Relaxed structures from a DFT study of SiH2 adsorbed on Si0.5Ge0.5(100)-(2×1), with one H on each dimer atom

They can include metastable forms and reference structures, such as a clean host or a free molecule. Learned potentials proposed many of the starting structures, and made any amorphous part.

A slab (Ge28H26Si29), relaxed in r2SCAN+rVV10 with the first 32 atoms held:
83
Lattice="11.0667 0 0 0 11.0667 0 0 0 28" pbc="T T F"
H 3.598 0.842 5.015
H 9.121 0.841 5.006
H 4.704 1.916 5.021
H 10.257 1.954 5.036
H 0.807 3.582 5.037
H 6.372 3.599 5.017
H 1.93 4.685 5.029
H 7.483 4.721 5.046
H 9.133 6.326 5.044
H 3.584 6.371 5
H 4.724 7.489 5.036
H 10.237 7.505 5.044
H 0.831 9.102 5.049
H 6.342 9.119 5.042
H 1.928 10.234 5.017
H 7.467 10.225 5.018
Ge 2.767 0 5.959
Ge 8.3 0 5.959
Si 0 2.767 5.959
Ge 5.533 2.767 5.959
Ge 2.767 5.533 5.959
Si 8.3 5.533 5.959
Si 0 8.3 5.959
Si 5.533 8.3 5.959
Si 1.383 1.383 7.343
Ge 6.917 1.383 7.343
Si 4.15 4.15 7.343
Ge 9.683 4.15 7.343
Si 1.383 6.917 7.343
Si 6.917 6.917 7.343
Ge 4.15 9.683 7.343
Ge 9.683 9.683 7.343
Si 2.725 2.806 8.675
Si 0.05 5.512 8.704
Ge 5.533 5.534 8.72
Ge 2.754 8.278 8.742
Si 8.258 8.302 8.688
Si 5.55 11.046 8.715
Ge 11.064 0.047 8.759
Ge 8.332 2.741 8.787
Ge 4.118 1.383 9.985
Ge 9.665 6.899 9.987
Si 1.368 4.126 10.136
Si 6.932 4.163 10.059
Si 1.397 9.705 10.053
Si 9.716 1.399 10.23
Ge 4.162 6.919 10.222
Ge 6.907 9.665 10.17
Ge 5.535 2.775 11.364
Si 8.278 5.543 11.356
Ge 11.053 8.329 11.357
Si 2.769 11.056 11.357
Si 0.038 2.763 11.583
Ge 2.73 5.489 11.616
Si 5.538 8.304 11.642
Ge 8.342 11.058 11.635
Si 1.46 1.286 12.826
Ge 9.631 4.239 12.849
Si 6.989 6.835 12.845
Si 4.08 9.773 12.837
Ge 6.829 1.436 12.929
Ge 4.227 4.074 12.95
Ge 1.282 6.987 12.918
Si 9.784 9.609 12.911
Si 4.997 0.453 14.108
Ge 3.263 2.173 14.147
Si 6.067 5.073 14.116
Si 10.528 6.047 14.145
Ge 8.802 7.782 14.115
Ge 2.265 8.871 14.123
Si 0.512 10.589 14.074
Ge 7.778 3.319 14.158
H 5.351 0.039 15.498
H 5.724 5.485 15.509
H 8.38 8.151 15.547
H 0.166 10.999 15.467
H 2.844 2.507 15.587
H 8.182 2.97 15.6
H 2.667 8.531 15.567
H 1.016 4.359 16.328
Si 0.006 5.451 16.333
H 9.866 4.983 17.062
H 0.572 6.622 17.052

A slab (Ge28H26Si29), relaxed in r2SCAN+rVV10 with the first 32 atoms held:
83
Lattice="11.0667 0 0 0 11.0667 0 0 0 28" pbc="T T F"
H 3.598 0.842 5.015
H 9.121 0.841 5.006
H 4.704 1.916 5.021
H 10.257 1.954 5.036
H 0.807 3.582 5.037
H 6.372 3.599 5.017
H 1.93 4.685 5.029
H 7.483 4.721 5.046
H 9.133 6.326 5.044
H 3.584 6.371 5
H 4.724 7.489 5.036
H 10.237 7.505 5.044
H 0.831 9.102 5.049
H 6.342 9.119 5.042
H 1.928 10.234 5.017
H 7.467 10.225 5.018
Ge 2.767 0 5.959
Ge 8.3 0 5.959
Si 0 2.767 5.959
Ge 5.533 2.767 5.959
Ge 2.767 5.533 5.959
Si 8.3 5.533 5.959
Si 0 8.3 5.959
Si 5.533 8.3 5.959
Si 1.383 1.383 7.343
Ge 6.917 1.383 7.343
Si 4.15 4.15 7.343
Ge 9.683 4.15 7.343
Si 1.383 6.917 7.343
Si 6.917 6.917 7.343
Ge 4.15 9.683 7.343
Ge 9.683 9.683 7.343
Si 2.725 2.806 8.675
Si 0.05 5.512 8.703
Ge 5.533 5.535 8.72
Ge 2.754 8.278 8.742
Si 8.258 8.303 8.689
Si 5.55 11.046 8.715
Ge 11.063 0.046 8.759
Ge 8.333 2.74 8.787
Ge 4.118 1.383 9.986
Ge 9.664 6.899 9.986
Si 1.368 4.126 10.135
Si 6.935 4.166 10.057
Si 1.394 9.702 10.054
Si 9.714 1.397 10.23
Ge 4.164 6.922 10.222
Ge 6.907 9.665 10.171
Ge 5.536 2.778 11.36
Si 8.28 5.544 11.358
Ge 11.052 8.325 11.361
Si 2.767 11.055 11.355
Si 0.036 2.762 11.58
Ge 2.731 5.492 11.611
Si 5.539 8.306 11.646
Ge 8.342 11.056 11.638
Si 1.457 1.283 12.822
Ge 9.631 4.234 12.85
Si 6.992 6.838 12.849
Si 4.08 9.778 12.838
Ge 6.825 1.438 12.927
Ge 4.229 4.078 12.943
Ge 1.287 6.985 12.92
Si 9.783 9.605 12.916
Si 4.996 0.455 14.122
Ge 3.26 2.179 14.137
Si 6.067 5.074 14.115
Si 10.529 6.045 14.129
Ge 8.806 7.776 14.123
Ge 2.266 8.871 14.121
Si 0.512 10.588 14.074
Ge 7.777 3.32 14.16
H 5.72 5.484 15.508
H 10.872 5.648 15.526
H 0.169 11 15.468
H 2.837 2.519 15.576
H 8.19 2.981 15.602
H 8.393 8.137 15.557
H 2.661 8.521 15.565
H 6.493 9.786 16.321
Si 5.53 10.919 16.312
H 6.146 1.009 17.012
H 4.307 10.512 17.051

A slab (Ge28H26Si29), relaxed in r2SCAN+rVV10 with the first 32 atoms held:
83
Lattice="11.0667 0 0 0 11.0667 0 0 0 28" pbc="T T F"
H 3.598 0.842 5.015
H 9.121 0.841 5.006
H 4.704 1.916 5.021
H 10.257 1.954 5.036
H 0.807 3.582 5.037
H 6.372 3.599 5.017
H 1.93 4.685 5.029
H 7.483 4.721 5.046
H 9.133 6.326 5.044
H 3.584 6.371 5
H 4.724 7.489 5.036
H 10.237 7.505 5.044
H 0.831 9.102 5.049
H 6.342 9.119 5.042
H 1.928 10.234 5.017
H 7.467 10.225 5.018
Ge 2.767 0 5.959
Ge 8.3 0 5.959
Si 0 2.767 5.959
Ge 5.533 2.767 5.959
Ge 2.767 5.533 5.959
Si 8.3 5.533 5.959
Si 0 8.3 5.959
Si 5.533 8.3 5.959
Si 1.383 1.383 7.343
Ge 6.917 1.383 7.343
Si 4.15 4.15 7.343
Ge 9.683 4.15 7.343
Si 1.383 6.917 7.343
Si 6.917 6.917 7.343
Ge 4.15 9.683 7.343
Ge 9.683 9.683 7.343
Si 2.724 2.806 8.675
Si 0.05 5.513 8.703
Ge 5.534 5.534 8.721
Ge 2.755 8.278 8.741
Si 8.258 8.303 8.689
Si 5.549 11.047 8.715
Ge 11.064 0.046 8.76
Ge 8.333 2.739 8.786
Ge 4.118 1.383 9.986
Ge 9.665 6.9 9.986
Si 1.366 4.127 10.135
Si 6.934 4.162 10.058
Si 1.398 9.703 10.054
Si 9.714 1.397 10.23
Ge 4.165 6.921 10.222
Ge 6.905 9.667 10.171
Ge 5.536 2.774 11.364
Si 8.279 5.542 11.355
Ge 11.055 8.325 11.358
Si 2.769 11.056 11.357
Si 0.035 2.764 11.58
Ge 2.729 5.493 11.612
Si 5.538 8.307 11.645
Ge 8.339 11.058 11.639
Si 1.456 1.286 12.821
Si 6.994 6.838 12.842
Si 4.081 9.777 12.842
Ge 6.827 1.439 12.937
Ge 4.225 4.077 12.942
Ge 9.629 4.237 12.851
Ge 1.287 6.989 12.923
Si 9.78 9.602 12.908
Si 4.988 0.463 14.113
Ge 3.253 2.183 14.141
Si 6.062 5.079 14.11
Si 10.522 6.055 14.124
Ge 8.794 7.787 14.136
Ge 2.263 8.877 14.125
Si 0.506 10.59 14.071
Ge 7.774 3.326 14.162
H 5.33 0.059 15.507
H 5.712 5.49 15.502
H 10.861 5.659 15.524
H 0.162 11.005 15.463
H 2.827 2.527 15.577
H 8.183 2.987 15.605
H 2.66 8.534 15.57
Si 8.166 8.324 16.359
H 7.02 9.268 16.355
H 7.773 7.089 17.084
H 9.31 8.955 17.066

A slab (Ge28H26Si29), relaxed in r2SCAN+rVV10 with the first 32 atoms held:
83
Lattice="11.0667 0 0 0 11.0667 0 0 0 28" pbc="T T F"
H 3.598 0.842 5.015
H 9.121 0.841 5.006
H 4.704 1.916 5.021
H 10.257 1.954 5.036
H 0.807 3.582 5.037
H 6.372 3.599 5.017
H 1.93 4.685 5.029
H 7.483 4.721 5.046
H 9.133 6.326 5.044
H 3.584 6.371 5
H 4.724 7.489 5.036
H 10.237 7.505 5.044
H 0.831 9.102 5.049
H 6.342 9.119 5.042
H 1.928 10.234 5.017
H 7.467 10.225 5.018
Ge 2.767 0 5.959
Ge 8.3 0 5.959
Si 0 2.767 5.959
Ge 5.533 2.767 5.959
Ge 2.767 5.533 5.959
Si 8.3 5.533 5.959
Si 0 8.3 5.959
Si 5.533 8.3 5.959
Si 1.383 1.383 7.343
Ge 6.917 1.383 7.343
Si 4.15 4.15 7.343
Ge 9.683 4.15 7.343
Si 1.383 6.917 7.343
Si 6.917 6.917 7.343
Ge 4.15 9.683 7.343
Ge 9.683 9.683 7.343
Si 2.724 2.806 8.675
Si 0.051 5.512 8.702
Ge 5.533 5.534 8.721
Ge 2.754 8.279 8.742
Si 8.258 8.303 8.689
Si 5.55 11.045 8.714
Ge 11.064 0.046 8.761
Ge 8.332 2.741 8.787
Ge 4.117 1.381 9.983
Ge 9.666 6.9 9.985
Si 1.367 4.128 10.135
Si 6.934 4.164 10.06
Si 1.396 9.702 10.056
Si 9.715 1.399 10.23
Ge 4.162 6.921 10.222
Ge 6.905 9.665 10.17
Ge 5.535 2.771 11.359
Si 8.281 5.545 11.356
Ge 11.053 8.325 11.361
Si 2.769 11.056 11.357
Si 0.036 2.766 11.581
Ge 2.728 5.495 11.615
Si 5.536 8.306 11.645
Ge 8.339 11.059 11.634
Si 1.459 1.29 12.821
Si 6.99 6.836 12.843
Si 4.079 9.776 12.842
Ge 6.825 1.436 12.931
Ge 4.229 4.075 12.938
Ge 9.633 4.242 12.852
Ge 1.285 6.989 12.929
Si 9.78 9.609 12.908
Si 4.992 0.459 14.114
Ge 3.258 2.183 14.145
Si 6.061 5.079 14.121
Si 10.522 6.054 14.137
Ge 8.797 7.786 14.119
Ge 2.26 8.881 14.126
Si 0.506 10.595 14.068
Ge 7.774 3.324 14.152
H 5.346 0.047 15.504
H 10.861 5.656 15.534
H 8.375 8.165 15.547
H 0.159 11.007 15.461
H 2.828 2.525 15.58
H 8.177 2.986 15.599
H 2.648 8.549 15.575
Si 5.53 5.691 16.309
H 4.564 6.821 16.312
H 4.917 4.537 17.019
H 6.753 6.106 17.044

A slab (Ge28H26Si29), relaxed in r2SCAN+rVV10 with the first 32 atoms held:
83
Lattice="11.0667 0 0 0 11.0667 0 0 0 28" pbc="T T F"
H 3.598 0.842 5.015
H 9.121 0.841 5.006
H 4.704 1.916 5.021
H 10.257 1.954 5.036
H 0.807 3.582 5.037
H 6.372 3.599 5.017
H 1.93 4.685 5.029
H 7.483 4.721 5.046
H 9.133 6.326 5.044
H 3.584 6.371 5
H 4.724 7.489 5.036
H 10.237 7.505 5.044
H 0.831 9.102 5.049
H 6.342 9.119 5.042
H 1.928 10.234 5.017
H 7.467 10.225 5.018
Ge 2.767 0 5.959
Ge 8.3 0 5.959
Si 0 2.767 5.959
Ge 5.533 2.767 5.959
Ge 2.767 5.533 5.959
Si 8.3 5.533 5.959
Si 0 8.3 5.959
Si 5.533 8.3 5.959
Si 1.383 1.383 7.343
Ge 6.917 1.383 7.343
Si 4.15 4.15 7.343
Ge 9.683 4.15 7.343
Si 1.383 6.917 7.343
Si 6.917 6.917 7.343
Ge 4.15 9.683 7.343
Ge 9.683 9.683 7.343
Si 2.725 2.806 8.675
Si 0.05 5.512 8.704
Ge 5.533 5.534 8.72
Ge 2.754 8.278 8.742
Si 8.258 8.302 8.688
Si 5.55 11.046 8.715
Ge 11.064 0.047 8.759
Ge 8.332 2.741 8.787
Ge 4.118 1.383 9.985
Ge 9.665 6.899 9.987
Si 1.368 4.126 10.136
Si 6.932 4.163 10.059
Si 1.397 9.705 10.053
Si 9.716 1.399 10.23
Ge 4.163 6.918 10.222
Ge 6.907 9.665 10.17
Ge 5.535 2.775 11.364
Si 8.278 5.543 11.357
Ge 11.053 8.329 11.357
Si 2.769 11.056 11.357
Si 0.038 2.763 11.583
Ge 2.73 5.489 11.615
Si 5.538 8.303 11.642
Ge 8.342 11.058 11.635
Si 1.46 1.285 12.826
Ge 9.631 4.239 12.85
Si 6.989 6.835 12.846
Si 4.08 9.773 12.837
Ge 6.829 1.437 12.929
Ge 4.227 4.074 12.95
Ge 1.282 6.987 12.917
Si 9.784 9.609 12.911
Si 4.997 0.453 14.108
Ge 3.263 2.173 14.147
Si 6.067 5.073 14.116
Si 10.529 6.047 14.145
Ge 8.802 7.781 14.115
Ge 2.265 8.871 14.122
Si 0.512 10.588 14.074
Ge 7.777 3.319 14.159
H 5.351 0.039 15.498
H 5.723 5.485 15.509
H 8.38 8.151 15.547
H 0.166 10.999 15.467
H 2.845 2.507 15.587
H 8.182 2.97 15.6
H 2.668 8.531 15.566
H 1.028 4.367 16.326
Si 0.014 5.455 16.332
H 0.578 6.63 17.046
H 9.877 4.984 17.066
